Relaxed structures from a DFT study of Rh on Ru's site at the top of the slip by 1/3[1-100] on (0001) in Ru (P63/mmc)

They can include metastable forms and reference structures, such as a clean host or a free molecule. Learned potentials proposed many of the starting structures, and made any amorphous part.

A guest at one site (RhRu119), relaxed in r2SCAN with the slip held:
120
Lattice="8.1128 -4.6839 0 0 9.3679 0 0 0.8743 21.4274" pbc="T T T"
Ru 5.409 -1.562 0.994
Ru 1.352 0.781 0.995
Ru 4.057 0.781 0.995
Ru 6.76 0.781 0.993
Ru 0 3.123 0.997
Ru 2.704 3.123 0.992
Ru 5.409 3.123 0.997
Ru 1.352 5.465 0.994
Ru 4.056 5.465 0.994
Ru 6.761 5.465 0.993
Ru 0 7.806 0.994
Ru 2.704 7.806 0.996
Ru 4.058 -0.779 3.137
Ru 6.763 -0.781 3.141
Ru 0.001 1.56 3.137
Ru 2.704 1.562 3.14
Ru 5.408 1.56 3.137
Ru 1.355 3.904 3.139
Ru 4.054 3.904 3.139
Ru 6.759 3.902 3.141
Ru -0.001 6.245 3.139
Ru 2.704 6.246 3.139
Ru 5.409 6.245 3.139
Ru 1.35 8.588 3.137
Ru 5.41 -1.562 5.253
Ru 1.348 0.78 5.252
Ru 4.06 0.78 5.252
Ru 6.76 0.78 5.256
Ru 0.005 3.12 5.262
Ru 2.704 3.126 5.252
Ru 5.404 3.12 5.262
Ru 8.111 3.122 5.253
Ru 1.352 5.466 5.255
Ru 4.057 5.466 5.255
Ru 6.761 5.464 5.256
Ru 2.704 7.81 5.255
Ru 8.102 -3.127 7.367
Ru 4.069 -0.796 7.362
Ru 6.759 -0.782 7.362
Rh 2.704 1.554 7.383
Ru 5.419 1.557 7.367
Ru 1.348 3.926 7.366
Ru 4.06 3.926 7.366
Ru 6.762 3.902 7.362
Ru 0 6.245 7.352
Ru 2.704 6.249 7.355
Ru 5.409 6.245 7.352
Ru 1.34 8.572 7.362
Ru 6.754 -3.029 9.667
Ru 2.704 -0.685 9.66
Ru 5.408 -0.683 9.668
Ru 1.349 1.658 9.678
Ru 4.059 1.658 9.678
Ru 6.768 1.655 9.667
Ru 0.001 3.992 9.665
Ru 2.704 3.99 9.662
Ru 5.408 3.992 9.665
Ru 1.346 6.34 9.663
Ru 4.063 6.34 9.663
Ru 0 8.685 9.668
Ru 5.408 -2.248 11.771
Ru 8.112 -2.248 11.768
Ru 1.352 0.094 11.77
Ru 4.057 0.094 11.77
Ru 6.762 0.093 11.771
Ru 2.704 2.436 11.773
Ru 5.41 2.436 11.768
Ru 1.353 4.777 11.768
Ru 4.056 4.777 11.768
Ru 6.759 4.777 11.771
Ru 0.001 7.119 11.771
Ru 2.704 7.121 11.764
Ru 6.761 -3.029 13.888
Ru 2.704 -0.688 13.888
Ru 5.409 -0.687 13.887
Ru 1.352 1.655 13.889
Ru 4.057 1.655 13.889
Ru 6.761 1.655 13.888
Ru 0.001 3.997 13.889
Ru 2.704 3.997 13.887
Ru 5.408 3.997 13.889
Ru 1.353 6.339 13.888
Ru 4.055 6.339 13.888
Ru 0 8.681 13.887
Ru 5.408 -2.248 16.033
Ru 1.352 0.094 16.034
Ru 4.056 0.094 16.034
Ru 6.761 0.093 16.034
Ru 0 2.436 16.033
Ru 2.704 2.436 16.037
Ru 5.409 2.436 16.033
Ru 1.352 4.778 16.034
Ru 4.056 4.778 16.034
Ru 6.761 4.777 16.034
Ru 0 7.12 16.033
Ru 2.704 7.12 16.033
Ru 6.761 -3.029 18.166
Ru 2.704 -0.687 18.167
Ru 5.409 -0.687 18.166
Ru 1.352 1.655 18.165
Ru 4.057 1.655 18.165
Ru 6.761 1.655 18.166
Ru 0 3.997 18.167
Ru 2.704 3.998 18.162
Ru 5.409 3.997 18.167
Ru 1.352 6.339 18.166
Ru 4.057 6.339 18.166
Ru 0 8.681 18.166
Ru 5.409 -2.248 20.289
Ru 1.352 0.094 20.288
Ru 4.057 0.094 20.288
Ru 6.761 0.093 20.29
Ru 0.001 2.436 20.287
Ru 2.704 2.436 20.292
Ru 5.408 2.436 20.287
Ru 1.353 4.777 20.288
Ru 4.056 4.777 20.288
Ru 6.76 4.777 20.29
Ru 0 7.12 20.289
Ru 2.704 7.12 20.288

A guest at one site (RhRu119), relaxed in r2SCAN with the slip held:
120
Lattice="8.1128 -4.6839 0 0 9.3679 0 0 0.8743 21.4274" pbc="T T T"
Ru 5.408 -1.561 0.995
Ru 8.111 -1.562 0.995
Ru 1.352 0.781 0.994
Ru 4.058 0.782 0.994
Ru 6.76 0.781 0.993
Ru 2.706 3.122 0.995
Ru 5.41 3.123 0.995
Ru 1.352 5.463 0.995
Ru 4.057 5.465 0.993
Ru 6.76 5.466 0.994
Ru 0.001 7.805 0.994
Ru 2.704 7.805 0.994
Ru 8.109 -3.12 3.126
Ru 4.055 -0.781 3.14
Ru 6.76 -0.778 3.138
Ru 2.708 1.564 3.126
Ru 5.409 1.561 3.139
Ru 8.112 1.56 3.138
Ru 1.352 3.902 3.141
Ru 4.057 3.905 3.138
Ru 6.762 3.903 3.14
Ru 2.705 6.244 3.138
Ru 5.408 6.245 3.139
Ru 1.352 8.583 3.122
Ru 5.41 -1.562 5.257
Ru 8.107 -1.56 5.26
Rh 1.352 0.784 5.259
Ru 4.06 0.782 5.257
Ru 6.761 0.783 5.259
Ru 2.71 3.124 5.26
Ru 5.407 3.122 5.257
Ru 1.352 5.465 5.257
Ru 4.056 5.467 5.259
Ru 6.758 5.466 5.257
Ru 0.003 7.801 5.258
Ru 2.702 7.801 5.258
Ru 8.091 -3.12 7.379
Ru 4.059 -0.787 7.355
Ru 6.761 -0.778 7.362
Ru 2.726 1.564 7.379
Ru 5.403 1.56 7.364
Ru 1.352 3.903 7.357
Ru 4.056 3.906 7.362
Ru 6.758 3.897 7.355
Ru 0.007 6.245 7.363
Ru 2.697 6.245 7.363
Ru 5.414 6.244 7.364
Ru 1.352 8.589 7.378
Ru 6.764 -3.029 9.665
Ru 2.707 -0.689 9.666
Ru 5.407 -0.685 9.664
Ru 1.352 1.653 9.667
Ru 4.053 1.655 9.665
Ru 6.76 1.654 9.665
Ru 0.001 3.998 9.667
Ru 2.703 3.998 9.667
Ru 5.41 3.998 9.664
Ru 8.111 3.995 9.666
Ru 1.352 6.341 9.667
Ru 4.057 6.338 9.665
Ru 5.408 -2.248 11.771
Ru 1.352 0.093 11.769
Ru 4.057 0.094 11.77
Ru 6.761 0.093 11.769
Ru 0 2.436 11.77
Ru 2.704 2.436 11.77
Ru 5.41 2.436 11.771
Ru 1.352 4.777 11.769
Ru 4.057 4.777 11.769
Ru 6.76 4.778 11.77
Ru 0 7.119 11.77
Ru 2.705 7.119 11.77
Ru 6.76 -3.029 13.888
Ru 2.704 -0.687 13.888
Ru 5.408 -0.687 13.888
Ru 1.352 1.655 13.891
Ru 4.057 1.655 13.888
Ru 6.76 1.655 13.887
Ru 0.001 3.997 13.888
Ru 2.704 3.997 13.888
Ru 5.409 3.997 13.888
Ru 1.352 6.338 13.888
Ru 4.057 6.339 13.887
Ru 0 8.681 13.888
Ru 5.409 -2.248 16.034
Ru 1.352 0.093 16.032
Ru 4.057 0.094 16.034
Ru 6.761 0.094 16.033
Ru -0.001 2.436 16.033
Ru 2.705 2.436 16.033
Ru 5.408 2.435 16.034
Ru 1.352 4.778 16.034
Ru 4.056 4.778 16.033
Ru 6.76 4.777 16.034
Ru 0 7.12 16.034
Ru 2.704 7.12 16.034
Ru 6.761 -3.029 18.164
Ru 2.704 -0.687 18.165
Ru 5.408 -0.687 18.167
Ru 1.352 1.655 18.165
Ru 4.056 1.655 18.164
Ru 6.761 1.655 18.166
Ru 0 3.997 18.165
Ru 2.705 3.997 18.165
Ru 5.409 3.997 18.167
Ru 1.352 6.339 18.166
Ru 4.057 6.339 18.166
Ru 0 8.681 18.165
Ru 5.409 -2.249 20.289
Ru 1.352 0.093 20.288
Ru 4.056 0.094 20.29
Ru 6.761 0.093 20.289
Ru 0 2.436 20.289
Ru 2.704 2.436 20.289
Ru 5.408 2.435 20.289
Ru 1.352 4.778 20.291
Ru 4.056 4.777 20.289
Ru 6.761 4.778 20.29
Ru 0 7.12 20.289
Ru 2.704 7.12 20.289

A guest at one site (RhRu119), relaxed in r2SCAN with the slip held:
120
Lattice="8.1128 -4.6839 0 0 9.3679 0 0 0.8743 21.4274" pbc="T T T"
Ru 5.41 -1.563 0.993
Ru 1.349 0.779 0.982
Ru 4.059 0.779 0.982
Ru 6.763 0.78 0.993
Ru 0 3.122 0.996
Ru 2.704 3.126 0.984
Ru 5.408 3.122 0.996
Ru 8.112 3.121 0.993
Ru 1.352 5.466 0.993
Ru 4.057 5.466 0.993
Ru 6.759 5.464 0.993
Ru 2.704 7.808 0.996
Ru 8.105 -3.125 3.14
Ru 4.063 -0.786 3.14
Ru 6.761 -0.781 3.14
Rh 2.704 1.561 3.135
Ru 5.416 1.558 3.14
Ru 1.351 3.911 3.139
Ru 4.058 3.911 3.139
Ru 6.761 3.903 3.14
Ru 0 6.245 3.139
Ru 2.704 6.246 3.139
Ru 5.409 6.245 3.139
Ru 1.346 8.582 3.14
Ru 5.41 -1.563 5.259
Ru 1.351 0.78 5.269
Ru 4.057 0.78 5.269
Ru 6.763 0.78 5.259
Ru 0.001 3.122 5.257
Ru 2.704 3.124 5.27
Ru 5.407 3.122 5.257
Ru 8.111 3.121 5.259
Ru 1.352 5.467 5.258
Ru 4.057 5.467 5.258
Ru 6.758 5.464 5.259
Ru 2.704 7.808 5.256
Ru 4.059 -0.78 7.361
Ru 6.761 -0.781 7.361
Ru 0.002 1.56 7.361
Ru 2.704 1.561 7.369
Ru 5.407 1.56 7.361
Ru 1.353 3.906 7.36
Ru 4.056 3.906 7.36
Ru 6.76 3.903 7.361
Ru 0 6.244 7.363
Ru 2.704 6.246 7.361
Ru 5.409 6.244 7.363
Ru 1.35 8.588 7.361
Ru 6.76 -3.028 9.668
Ru 2.704 -0.687 9.663
Ru 5.409 -0.686 9.665
Ru 1.351 1.655 9.667
Ru 4.057 1.655 9.667
Ru 6.762 1.656 9.668
Ru -0.001 3.995 9.667
Ru 2.704 3.997 9.665
Ru 5.409 3.995 9.667
Ru 1.352 6.339 9.666
Ru 4.057 6.339 9.666
Ru 0 8.682 9.665
Ru 5.408 -2.248 11.769
Ru 1.352 0.094 11.77
Ru 4.056 0.094 11.77
Ru 6.761 0.094 11.77
Ru 0 2.435 11.771
Ru 2.704 2.436 11.772
Ru 5.409 2.435 11.771
Ru 1.352 4.777 11.769
Ru 4.056 4.777 11.769
Ru 6.76 4.778 11.77
Ru 0 7.12 11.769
Ru 2.704 7.12 11.769
Ru 6.76 -3.029 13.888
Ru 2.704 -0.687 13.888
Ru 5.409 -0.687 13.888
Ru 1.352 1.655 13.888
Ru 4.057 1.655 13.888
Ru 6.761 1.655 13.888
Ru 0 3.997 13.888
Ru 2.704 3.998 13.887
Ru 5.409 3.997 13.888
Ru 1.353 6.339 13.888
Ru 4.056 6.339 13.888
Ru 0 8.681 13.888
Ru 5.409 -2.248 16.033
Ru 1.352 0.094 16.033
Ru 4.057 0.094 16.033
Ru 6.761 0.094 16.034
Ru 0 2.435 16.032
Ru 2.704 2.436 16.034
Ru 5.408 2.435 16.032
Ru 1.353 4.778 16.032
Ru 4.056 4.778 16.032
Ru 6.76 4.778 16.034
Ru 0 7.12 16.033
Ru 2.704 7.12 16.034
Ru 6.761 -3.029 18.166
Ru 2.704 -0.687 18.166
Ru 5.409 -0.687 18.166
Ru 1.352 1.655 18.165
Ru 4.057 1.655 18.165
Ru 6.761 1.655 18.166
Ru 0 3.997 18.166
Ru 2.704 3.997 18.165
Ru 5.409 3.997 18.166
Ru 1.352 6.339 18.166
Ru 4.056 6.339 18.166
Ru 0 8.681 18.166
Ru 5.409 -2.248 20.288
Ru 1.351 0.094 20.289
Ru 4.058 0.094 20.289
Ru 6.762 0.093 20.29
Ru 0 2.435 20.289
Ru 2.704 2.436 20.286
Ru 5.409 2.435 20.289
Ru 1.353 4.779 20.289
Ru 4.056 4.779 20.289
Ru 6.76 4.777 20.29
Ru 0 7.12 20.288
Ru 2.704 7.121 20.29

A guest at one site (RhRu119), relaxed in r2SCAN with the slip held:
120
Lattice="8.1128 -4.6839 0 0 9.3679 0 0 0.8743 21.4274" pbc="T T T"
Ru 5.408 -1.561 0.994
Ru 8.107 -1.556 0.993
Rh 1.352 0.78 0.996
Ru 4.063 0.783 0.994
Ru 6.761 0.781 0.994
Ru 2.71 3.128 0.993
Ru 5.409 3.123 0.994
Ru 8.112 3.115 0.994
Ru 1.352 5.464 0.994
Ru 4.056 5.465 0.994
Ru 6.754 5.467 0.994
Ru 2.706 7.799 0.994
Ru 4.055 -0.78 3.139
Ru 6.759 -0.78 3.141
Ru 5.41 1.562 3.14
Ru 1.352 3.902 3.139
Ru 4.058 3.904 3.141
Ru 6.762 3.904 3.139
Ru 0 6.243 3.141
Ru 2.705 6.243 3.141
Ru 5.407 6.246 3.14
Ru 8.11 -3.12 3.152
Ru 2.707 1.564 3.152
Ru 1.352 8.583 3.151
Ru 5.407 -1.561 5.257
Ru 8.111 -1.561 5.258
Ru 1.352 0.781 5.261
Ru 4.057 0.782 5.259
Ru 6.76 0.781 5.258
Ru 2.706 3.123 5.258
Ru 5.41 3.123 5.257
Ru 1.352 5.463 5.257
Ru 4.057 5.465 5.258
Ru 6.761 5.466 5.259
Ru 0.001 7.805 5.259
Ru 2.703 7.805 5.259
Ru 4.055 -0.78 7.361
Ru 6.76 -0.781 7.362
Ru 0 1.562 7.363
Ru 2.705 1.562 7.363
Ru 5.409 1.561 7.361
Ru 1.352 3.902 7.36
Ru 4.057 3.903 7.362
Ru 6.762 3.904 7.361
Ru 0.001 6.244 7.362
Ru 2.704 6.244 7.362
Ru 5.408 6.245 7.361
Ru 1.352 8.589 7.363
Ru 6.76 -3.029 9.666
Ru 2.704 -0.687 9.667
Ru 5.408 -0.687 9.666
Ru 1.352 1.654 9.668
Ru 4.057 1.655 9.666
Ru 6.761 1.656 9.666
Ru 0 3.997 9.666
Ru 2.704 3.997 9.666
Ru 5.409 3.997 9.666
Ru 1.352 6.34 9.665
Ru 4.056 6.339 9.666
Ru 0 8.681 9.667
Ru 5.408 -2.248 11.77
Ru 1.352 0.094 11.769
Ru 4.057 0.094 11.77
Ru 6.761 0.094 11.769
Ru 0 2.436 11.769
Ru 2.705 2.436 11.769
Ru 5.409 2.436 11.77
Ru 1.352 4.778 11.769
Ru 4.056 4.778 11.769
Ru 6.76 4.777 11.77
Ru 0 7.119 11.77
Ru 2.704 7.119 11.77
Ru 6.761 -3.029 13.887
Ru 2.704 -0.687 13.887
Ru 5.408 -0.687 13.888
Ru 1.352 1.655 13.889
Ru 4.056 1.655 13.887
Ru 6.761 1.655 13.888
Ru 0 3.997 13.887
Ru 2.704 3.997 13.887
Ru 5.409 3.997 13.888
Ru 1.352 6.339 13.888
Ru 4.056 6.339 13.888
Ru 0 8.681 13.887
Ru 5.408 -2.248 16.033
Ru 1.352 0.093 16.032
Ru 4.056 0.094 16.035
Ru 6.761 0.094 16.033
Ru 0 2.436 16.033
Ru 2.705 2.436 16.033
Ru 5.409 2.436 16.033
Ru 1.352 4.778 16.035
Ru 4.057 4.778 16.033
Ru 6.761 4.778 16.035
Ru 0 7.119 16.033
Ru 2.704 7.119 16.033
Ru 6.76 -3.028 18.165
Ru 2.704 -0.688 18.165
Ru 5.407 -0.686 18.167
Ru 8.112 -0.687 18.165
Ru 1.352 1.655 18.163
Ru 4.057 1.656 18.165
Ru 6.761 1.655 18.166
Ru 2.706 3.997 18.165
Ru 5.41 3.998 18.167
Ru 1.352 6.338 18.167
Ru 4.056 6.339 18.166
Ru 0.001 8.68 18.165
Ru 5.407 -2.248 20.288
Ru 8.11 -2.246 20.277
Ru 1.352 0.09 20.277
Ru 4.055 0.094 20.29
Ru 6.759 0.095 20.288
Ru 2.707 2.438 20.277
Ru 5.41 2.436 20.288
Ru 1.352 4.776 20.289
Ru 4.058 4.779 20.288
Ru 6.763 4.778 20.29
Ru 0 7.118 20.288
Ru 2.705 7.118 20.288

A guest at one site (RhRu119), relaxed in r2SCAN with the slip held:
120
Lattice="8.1128 -4.6839 0 0 9.3679 0 0 0.8743 21.4274" pbc="T T T"
Ru 5.408 -1.561 0.993
Ru 8.111 -1.561 0.994
Ru 1.352 0.781 0.996
Ru 4.057 0.782 0.994
Ru 6.761 0.781 0.994
Ru 2.706 3.122 0.994
Ru 5.409 3.123 0.993
Ru 1.352 5.464 0.993
Ru 4.056 5.465 0.994
Ru 6.76 5.466 0.994
Ru 0.001 7.805 0.994
Ru 2.703 7.805 0.994
Ru 4.056 -0.781 3.138
Ru 6.761 -0.781 3.14
Ru 0 1.561 3.14
Ru 2.705 1.561 3.14
Ru 5.408 1.561 3.14
Ru 1.352 3.904 3.138
Ru 4.056 3.903 3.14
Ru 6.761 3.903 3.138
Ru 0 6.246 3.14
Ru 2.704 6.246 3.14
Ru 5.409 6.245 3.14
Ru 1.352 8.587 3.14
Ru 5.408 -1.561 5.257
Ru 1.352 0.781 5.258
Ru 4.056 0.78 5.259
Ru 6.761 0.781 5.258
Ru 0 3.122 5.258
Ru 2.705 3.122 5.258
Ru 5.409 3.123 5.257
Ru 1.352 5.464 5.258
Ru 4.056 5.465 5.258
Ru 6.761 5.464 5.259
Ru 0.001 7.807 5.26
Ru 2.704 7.807 5.26
Ru 8.111 -3.121 7.362
Ru 4.057 -0.782 7.362
Ru 6.761 -0.781 7.361
Ru 2.707 1.563 7.362
Ru 5.408 1.561 7.362
Ru 1.352 3.902 7.361
Ru 4.056 3.903 7.361
Ru 6.76 3.902 7.362
Ru 0.001 6.245 7.362
Ru 2.704 6.245 7.362
Ru 5.409 6.245 7.362
Ru 1.352 8.589 7.364
Ru 6.761 -3.028 9.664
Ru 2.705 -0.687 9.665
Ru 5.408 -0.686 9.666
Ru 1.352 1.653 9.664
Ru 4.056 1.656 9.664
Ru 6.761 1.655 9.666
Ru 0 3.997 9.664
Ru 2.704 3.997 9.664
Ru 5.41 3.998 9.666
Ru 1.352 6.339 9.666
Ru 4.057 6.339 9.666
Ru 0 8.681 9.665
Ru 5.408 -2.248 11.77
Ru 1.352 0.092 11.769
Ru 4.057 0.094 11.771
Ru 6.761 0.093 11.77
Ru 0 2.436 11.768
Ru 2.705 2.436 11.768
Ru 5.409 2.436 11.77
Ru 1.352 4.778 11.77
Ru 4.056 4.777 11.77
Ru 6.76 4.778 11.771
Ru 0 7.12 11.77
Ru 2.704 7.12 11.77
Ru 6.76 -3.027 13.887
Ru 2.704 -0.689 13.888
Ru 5.408 -0.686 13.889
Ru 8.111 -0.687 13.887
Ru 1.352 1.655 13.885
Ru 4.057 1.657 13.887
Ru 6.761 1.655 13.887
Ru 2.706 3.997 13.887
Ru 5.409 3.998 13.889
Ru 1.352 6.338 13.889
Ru 4.056 6.339 13.887
Ru 0 8.679 13.888
Ru 5.407 -2.248 16.032
Ru 8.109 -2.246 16.02
Ru 1.352 0.09 16.02
Ru 4.056 0.094 16.035
Ru 6.76 0.095 16.032
Ru 2.708 2.438 16.02
Ru 5.41 2.436 16.032
Ru 1.352 4.777 16.035
Ru 4.057 4.779 16.032
Ru 6.761 4.778 16.035
Ru -0.001 7.118 16.033
Ru 2.705 7.118 16.033
Ru 6.755 -3.026 18.166
Ru 2.705 -0.694 18.166
Ru 5.409 -0.687 18.166
Ru 8.107 -0.683 18.166
Rh 1.352 1.655 18.164
Ru 4.062 1.658 18.166
Ru 6.76 1.655 18.166
Ru 2.71 4.001 18.166
Ru 5.408 3.997 18.166
Ru 1.352 6.339 18.166
Ru 4.057 6.339 18.166
Ru 0 8.674 18.166
Ru 5.407 -2.248 20.29
Ru 8.11 -2.246 20.302
Ru 1.352 0.09 20.302
Ru 4.055 0.094 20.288
Ru 6.76 0.095 20.29
Ru 2.707 2.438 20.302
Ru 5.41 2.436 20.29
Ru 8.112 2.434 20.29
Ru 1.352 4.776 20.287
Ru 4.057 4.779 20.29
Ru 6.762 4.778 20.288
Ru 2.705 7.118 20.29
